Relaxed structures from a DFT study of the aqueous equilibrium [Hf(OH)2(H2O)6]²⁺ + C6H8O7 ⇌ [Hf(C6H6O7)(H2O)5]²⁺ + 3 H2O; ligand, in any protonation state: citrate

They can include metastable forms and fragments. Learned potentials proposed many of the starting structures.

A dissolved species (6 C, 16 H, 1 Hf and 12 O atoms, charge +2, singlet), relaxed in B3LYP-D4 in a continuum of water:
35
pbc="F F F"
Hf -1.251 -0.573 -0.331
O 0.731 0.516 -0.44
C 1.186 1.069 0.815
C 0.483 2.414 1.035
C -1.041 2.409 0.889
O -1.629 1.378 0.348
O -1.675 3.395 1.258
C 2.702 1.19 0.777
C 3.402 -0.131 0.554
O 2.853 -1.209 0.384
O 4.724 0.001 0.563
C 0.724 0.072 1.9
O -0.254 -0.695 1.541
O 1.236 0.078 3.012
H 0.867 3.135 0.293
H 0.734 2.815 2.027
H 3.073 1.629 1.715
H 3.001 1.878 -0.03
O -2.654 -1.455 1.126
O 0.347 -2.126 -0.618
O -0.846 -0.078 -2.463
O -3.28 0.05 -1.1
O -2.218 -2.348 -1.417
H 0.865 1.147 -1.17
H 5.15 -0.865 0.408
H -2.37 -1.785 1.995
H -3.537 -1.806 0.925
H 1.254 -1.863 -0.338
H 0.424 -2.605 -1.459
H -1.562 -0.096 -3.12
H -0.033 -0.374 -2.908
H -3.51 0.994 -1.125
H -3.736 -0.399 -1.831
H -2.291 -3.181 -0.92
H -1.872 -2.583 -2.295

A dissolved species (6 C, 18 H, 1 Hf and 13 O atoms, charge +2, singlet), relaxed in B3LYP-D4 in a continuum of water:
38
pbc="F F F"
Hf -1.274 -0.064 0.156
O 0.661 -0.567 -0.008
C 1.74 -0.257 -0.836
C 1.307 -0.188 -2.314
C 0.172 0.79 -2.572
O -0.795 0.832 -1.707
O 0.167 1.486 -3.591
C 2.407 1.081 -0.408
C 2.627 1.142 1.079
O 1.817 1.61 1.873
O 3.772 0.611 1.478
C 2.765 -1.413 -0.706
O 2.373 -2.394 0.091
O 3.83 -1.439 -1.29
H 0.941 -1.185 -2.612
H 2.159 0.069 -2.953
H 3.361 1.195 -0.938
H 1.739 1.906 -0.682
O -2.943 1.486 -0.308
O -1.335 -2.312 0.62
O -0.636 1.934 0.89
O -2.502 -1.146 -1.403
O -3.133 -0.377 1.478
O -0.525 -0.423 2.35
H 3.84 0.645 2.453
H 1.485 -2.13 0.438
H -3.815 1.126 -0.543
H -2.683 2.057 -1.051
H -2.157 -2.825 0.541
H -0.961 -2.533 1.49
H 0.273 1.942 1.303
H -1.233 2.429 1.474
H -2.7 -0.638 -2.207
H -3.317 -1.617 -1.156
H -3.611 0.385 1.846
H -3.134 -1.066 2.163
H 0.378 -0.091 2.492
H -1.063 -0.059 3.072

A dissolved species (6 C, 16 H, 1 Hf and 12 O atoms, charge +2, singlet), relaxed in B3LYP-D4 in a continuum of water:
35
pbc="F F F"
Hf -0.454 0.702 0.991
O 0.786 -0.493 -0.045
C 0.415 -0.896 -1.338
C -0.404 -2.197 -1.233
C -1.556 -2.09 -0.273
O -1.754 -1.148 0.503
O -2.374 -3.114 -0.306
C 1.656 -1.125 -2.197
C 2.515 0.102 -2.372
O 2.262 1.225 -1.961
O 3.622 -0.159 -3.062
C -0.507 0.199 -1.953
O -1.027 0.982 -1.062
O -0.738 0.257 -3.158
H -0.791 -2.526 -2.209
H 0.245 -3.007 -0.857
H 1.38 -1.484 -3.201
H 2.277 -1.913 -1.744
O -2.535 1.567 0.977
O -1.228 -0.3 2.872
O 0.998 2.264 0.25
O 1.386 0.374 2.305
O -0.456 2.46 2.452
H 4.155 0.654 -3.161
H -3.09 -3.009 0.353
H -3.054 1.612 1.798
H -3.143 1.299 0.267
H -2.104 -0.72 2.855
H -1.134 0.138 3.734
H 1.455 1.946 -0.569
H 0.655 3.153 0.056
H 1.316 0.332 3.273
H 1.943 -0.373 2.027
H 0.381 2.802 2.808
H -1.101 2.485 3.179

A dissolved species with 12 outer waters (6 C, 40 H, 1 Hf and 24 O atoms, charge +2, singlet), relaxed in B3LYP-D4 in a continuum of water:
71
pbc="F F F"
Hf 0.101 -0.157 0.381
O 1.187 -1.081 -1.108
C 0.686 -1.063 -2.419
C -0.247 -2.279 -2.612
C -1.397 -2.266 -1.639
O -1.363 -1.65 -0.558
O -2.451 -2.93 -1.995
C 1.823 -1.104 -3.439
C 2.759 0.079 -3.365
O 2.569 1.079 -2.678
O 3.815 -0.055 -4.141
C -0.187 0.21 -2.599
O -0.544 0.761 -1.497
O -0.561 0.58 -3.721
H -0.643 -2.339 -3.634
H 0.335 -3.197 -2.424
H 1.423 -1.142 -4.464
H 2.411 -2.024 -3.3
O -1.91 0.748 0.736
O -0.642 -1.619 1.911
O 1.667 1.386 -0.079
O 1.892 -0.867 1.522
O 0.264 1.208 2.23
H 4.427 0.75 -4.082
H -3.254 -2.731 -1.343
H -2.351 0.583 1.613
H -2.623 0.64 0.042
H -1.573 -1.953 1.827
H -0.56 -1.331 2.852
H 1.977 1.341 -1.011
H 1.566 2.345 0.18
H 1.845 -1.592 2.204
H 2.711 -1.021 0.986
H 1.173 1.519 2.482
H -0.281 2.033 2.161
O 3.744 -1.392 -0.363
H 2.87 -1.317 -0.825
H 4.247 -0.616 -0.652
O 1.458 3.887 0.83
H 1.913 3.619 1.654
H 0.51 3.904 1.074
O -3.92 0.442 -0.992
H -3.688 0.68 -1.932
H -4.652 1.029 -0.751
O -3.277 1.072 -3.546
H -2.298 1.009 -3.651
H -3.495 1.993 -3.752
O -3.27 -2.302 1.989
H -3.446 -1.455 2.463
H -3.501 -3.008 2.611
O -3.134 0.192 3.08
H -2.405 0.077 3.733
H -3.773 0.801 3.479
O -1.212 3.414 1.627
H -1.789 2.831 1.1
H -1.795 3.88 2.247
O 1.886 -2.824 3.348
H 2.192 -2.523 4.218
H 0.982 -3.142 3.501
O 5.469 1.987 -4.093
H 5.238 2.641 -3.413
H 6.374 1.711 -3.874
O -4.379 -2.25 -0.52
H -4.056 -2.323 0.412
H -4.333 -1.282 -0.712
O 2.615 2.33 2.929
H 2.746 2.494 3.877
H 3.433 1.902 2.629
O -0.732 -0.317 4.292
H -0.318 -0.388 5.165
H -0.25 0.383 3.801

A dissolved species with 12 outer waters (6 C, 40 H, 1 Hf and 24 O atoms, charge +2, singlet), relaxed in B3LYP-D4 in a continuum of water:
71
pbc="F F F"
Hf 0.384 -0.272 0.375
O 1.613 -1.385 -0.809
C 1.233 -1.639 -2.131
C 0.348 -2.906 -2.171
C -0.869 -2.781 -1.293
O -0.947 -1.97 -0.352
O -1.859 -3.569 -1.571
C 2.465 -1.835 -3.014
C 3.387 -0.64 -3.063
O 3.151 0.453 -2.554
O 4.493 -0.879 -3.741
C 0.355 -0.46 -2.635
O -0.135 0.266 -1.693
O 0.097 -0.308 -3.836
H 0.029 -3.159 -3.191
H 0.939 -3.756 -1.788
H 2.174 -2.072 -4.049
H 3.042 -2.698 -2.647
O -1.72 0.556 0.398
O -0.372 -1.427 2.121
O 1.892 1.362 -0.26
O 2.219 -0.726 1.589
O 0.399 1.335 1.908
H 5.099 -0.069 -3.769
H -2.702 -3.31 -1.002
H -2.262 0.448 1.224
H -2.335 0.277 -0.343
H -1.288 -1.813 2.104
H -0.264 -1.015 3.017
H 2.38 1.016 -1.045
H 1.387 2.149 -0.604
H 2.353 -0.479 2.555
H 2.671 -1.564 1.412
H 1.223 1.822 2.154
H -0.342 1.669 2.471
O 6.179 1.137 -3.912
H 5.74 1.984 -4.092
H 6.662 1.282 -3.082
O -1.646 2.473 3.248
H -1.808 3.049 2.465
H -1.488 3.065 3.999
O -2.939 -2.231 2.231
H -3.176 -2.813 2.969
H -3.21 -1.322 2.501
O -3.331 0.439 2.591
H -4.197 0.815 2.369
H -2.838 1.157 3.052
O -1.799 3.365 0.614
H -2.622 3.734 0.26
H -1.856 2.397 0.449
O -3.518 -0.209 -1.405
H -3.213 -0.203 -2.354
H -4.281 0.388 -1.377
O 2.563 0.143 4.042
H 1.63 0.124 4.351
H 2.718 1.055 3.733
O 0.21 3.136 -1.398
H -0.456 3.375 -0.717
H -0.146 2.318 -1.795
O 2.831 2.43 2.28
H 2.955 2.198 1.339
H 2.915 3.395 2.324
O -3.896 -2.739 -0.319
H -3.621 -2.603 0.62
H -3.882 -1.832 -0.711
O -2.678 -0.201 -3.978
H -3 0.581 -4.452
H -1.696 -0.131 -4.004
O -0.163 -0.225 4.548
H -0.724 0.568 4.522
H -0.458 -0.724 5.326

A dissolved species with 12 outer waters (6 C, 40 H, 1 Hf and 24 O atoms, charge +2, singlet), relaxed in B3LYP-D4 in a continuum of water:
71
pbc="F F F"
Hf -0.813 -0.104 0.452
O 0.998 1.11 0.017
C 1.647 1.721 1.142
C 0.931 3.047 1.461
C -0.593 2.982 1.403
O -1.18 1.843 1.27
O -1.24 4.039 1.475
C 3.12 1.936 0.817
C 3.831 0.69 0.339
O 3.362 -0.448 0.399
O 5.016 0.948 -0.162
C 1.463 0.742 2.319
O 0.497 -0.083 2.176
O 2.181 0.8 3.323
H 1.251 3.815 0.741
H 1.221 3.41 2.459
H 3.652 2.317 1.703
H 3.224 2.704 0.037
O -1.929 -0.894 2.19
O 0.816 -1.704 0.208
O -0.602 -0.093 -1.708
O -2.844 0.522 -0.131
O -1.842 -2.01 -0.282
H 0.997 1.733 -0.81
H 5.476 0.124 -0.549
H -1.401 -1.607 2.638
H -2.852 -1.258 2.055
H 1.721 -1.33 0.308
H 0.817 -2.227 -0.609
H -1.348 0.059 -2.356
H 0.254 -0.103 -2.225
H -3.061 1.491 -0.181
H -3.451 0.022 -0.732
H -1.984 -2.795 0.315
H -1.534 -2.348 -1.137
O 6.188 -1.024 -1.39
H 6.566 -1.722 -0.831
H 5.4 -1.43 -1.814
O 1.009 2.557 -2.07
H 1.298 1.851 -2.682
H 0.056 2.729 -2.293
O -4.498 -0.728 -1.862
H -5.425 -0.441 -1.86
H -4.526 -1.698 -1.821
O -2.31 -4.009 1.454
H -1.62 -3.865 2.135
H -2.244 -4.94 1.191
O -3.227 3.197 -0.332
H -2.702 3.609 0.392
H -4.086 3.646 -0.341
O 1.607 0.003 -3.174
H 2.328 -0.597 -2.86
H 1.448 -0.238 -4.099
O -2.542 0.415 -3.43
H -2.449 0.042 -4.32
H -3.341 -0.003 -3.036
O -4.295 -2.086 1.894
H -3.839 -2.935 1.714
H -4.713 -1.845 1.052
O 3.565 -1.654 -2.142
H 3.447 -1.406 -1.201
H 3.3 -2.586 -2.197
O 1.335 -1.514 4.804
H 1.672 -0.714 4.34
H 2.123 -1.947 5.167
O -1.632 3.001 -2.645
H -2.174 3.155 -1.839
H -1.983 2.161 -3.005
O -0.197 -2.876 2.943
H 0.351 -2.47 3.661
H 0.304 -2.687 2.13

A dissolved species with 12 outer waters (6 C, 40 H, 1 Hf and 24 O atoms, charge +2, singlet), relaxed in B3LYP-D4 in a continuum of water:
71
pbc="F F F"
Hf -0.898 0.331 0.221
O 1.059 1.391 -0.032
C 1.597 2.015 1.144
C 0.953 3.404 1.312
C -0.558 3.442 1.099
O -1.194 2.342 0.899
O -1.145 4.535 1.117
C 3.114 2.117 1.01
C 3.79 0.824 0.612
O 3.264 -0.288 0.697
O 5.008 1.009 0.167
C 1.184 1.107 2.324
O 0.186 0.338 2.089
O 1.771 1.166 3.409
H 1.401 4.1 0.587
H 1.171 3.808 2.312
H 3.553 2.452 1.963
H 3.373 2.88 0.262
O -2.356 -0.156 1.792
O 0.702 -1.318 0.173
O -0.464 0.392 -1.944
O -2.766 1.096 -0.668
O -1.853 -1.565 -0.488
H 1.273 1.914 -0.875
H 5.464 0.152 -0.149
H -2.047 -0.728 2.551
H -3.236 -0.526 1.493
H 1.607 -0.985 0.365
H 0.769 -1.874 -0.618
H -1.206 0.124 -2.548
H 0.342 -0.09 -2.276
H -3.085 2.026 -0.513
H -3.488 0.544 -1.068
H -2.063 -2.251 0.202
H -1.452 -2.037 -1.262
O -2.505 -3.298 1.452
H -2.246 -4.228 1.376
H -2.084 -2.963 2.275
O -3.519 3.675 -0.33
H -2.799 4.039 0.234
H -4.332 3.81 0.18
O 1.506 -1.141 -2.951
H 2.311 -1.433 -2.455
H 1.804 -0.928 -3.848
O -4.532 -0.563 -1.806
H -3.888 -0.72 -2.538
H -5.32 -0.178 -2.219
O 0.769 -1.059 4.854
H 1.48 -1.717 4.854
H 1.144 -0.278 4.384
O -4.609 -1.352 0.959
H -4.623 -1.188 -0.007
H -4.192 -2.229 1.058
O 1.604 2.718 -2.186
H 1.087 2.311 -2.9
H 2.531 2.61 -2.453
O 6.223 -1.048 -0.855
H 6.666 -1.638 -0.225
H 5.469 -1.567 -1.212
O 3.668 -2.003 -1.481
H 3.525 -2.937 -1.261
H 3.528 -1.515 -0.64
O -1.566 -1.867 3.683
H -0.693 -1.612 4.084
H -2.179 -1.95 4.43
O -2.391 -0.704 -3.529
H -2.445 -0.493 -4.473
H -1.916 -1.565 -3.465
O -0.745 -2.71 -2.687
H -0.644 -3.665 -2.814
H 0.139 -2.303 -2.847
